Relaxed structures from a DFT study of perovskite SrTiO3 with 1 La for Sr and 1 Al for Ti in 4 formula units; lowest arrangement found, (110) film at -2% biaxial strain

They can include metastable forms, forms that only their symmetry keeps from distorting, and reference structures, such as a clean host or a free molecule. Many lattices were held, and may come from another functional. Learned potentials proposed many of the starting structures, and made any amorphous part.

A crystal, started in the perovskite structure (AlLaSr3Ti3O12), relaxed in PBEsol while clamped as a (110) film:
{"group": "Pm", "cell": {"a": 5.546, "b": 5.349, "c": 7.565, "beta": 90.04}, "sites": [["Al", "1a", 0.0031, 0, 0.2567], ["La", "1a", 0.5082, 0, 0.4981], ["O", "1a", 0.0438, 0, 0.0084], ["O", "1a", 0.9509, 0, 0.5041], ["O", "1b", 0.4539, 0.5, 0.0049], ["O", "1b", 0.547, 0.5, 0.5066], ["O", "2c", 0.2551, 0.2437, 0.2821], ["O", "2c", 0.2587, 0.2457, 0.727], ["O", "2c", 0.7519, 0.2497, 0.7763], ["O", "2c", 0.7519, 0.2461, 0.2385], ["Sr", "1a", 0.5008, 0, 0.0107], ["Sr", "1b", 0.0008, 0.5, 0.015], ["Sr", "1b", 0.003, 0.5, 0.5006], ["Ti", "1a", 0.0041, 0, 0.7599], ["Ti", "1b", 0.5043, 0.5, 0.7577], ["Ti", "1b", 0.5047, 0.5, 0.2542]]}

A crystal, started in the perovskite structure (AlLaSr3Ti3O12), relaxed in r2SCAN+rVV10 while clamped as a (110) film:
{"group": "Pm", "cell": {"a": 5.548, "b": 5.357, "c": 7.576, "beta": 90.03}, "sites": [["Al", "1a", 0.0032, 0, 0.2565], ["La", "1a", 0.5085, 0, 0.4979], ["O", "1a", 0.0383, 0, 0.0089], ["O", "1a", 0.9578, 0, 0.5036], ["O", "1b", 0.4603, 0.5, 0.0051], ["O", "1b", 0.5414, 0.5, 0.5065], ["O", "2c", 0.2544, 0.2437, 0.2787], ["O", "2c", 0.258, 0.2463, 0.7309], ["O", "2c", 0.7514, 0.2495, 0.7734], ["O", "2c", 0.7524, 0.2458, 0.2413], ["Sr", "1a", 0.5007, 0, 0.0109], ["Sr", "1b", 0.002, 0.5, 0.0149], ["Sr", "1b", 0.0027, 0.5, 0.5004], ["Ti", "1a", 0.0039, 0, 0.7601], ["Ti", "1b", 0.5042, 0.5, 0.758], ["Ti", "1b", 0.5046, 0.5, 0.254]]}

A crystal, started in the perovskite structure (AlLaSr3Ti3O12), relaxed in LDA while clamped as a (110) film:
{"group": "Pm", "cell": {"a": 5.503, "b": 5.302, "c": 7.498, "beta": 90.04}, "sites": [["Al", "1a", 0.0032, 0, 0.2566], ["La", "1a", 0.5083, 0, 0.4985], ["O", "1a", 0.045, 0, 0.0087], ["O", "1a", 0.951, 0, 0.504], ["O", "1b", 0.4523, 0.5, 0.0049], ["O", "1b", 0.5481, 0.5, 0.5065], ["O", "2c", 0.2547, 0.2438, 0.2822], ["O", "2c", 0.2585, 0.2459, 0.7266], ["O", "2c", 0.7518, 0.2496, 0.7769], ["O", "2c", 0.7521, 0.2459, 0.238], ["Sr", "1a", 0.5008, 0, 0.0107], ["Sr", "1b", 0.0008, 0.5, 0.015], ["Sr", "1b", 0.0028, 0.5, 0.5006], ["Ti", "1a", 0.0043, 0, 0.76], ["Ti", "1b", 0.5042, 0.5, 0.7579], ["Ti", "1b", 0.5045, 0.5, 0.2541]]}
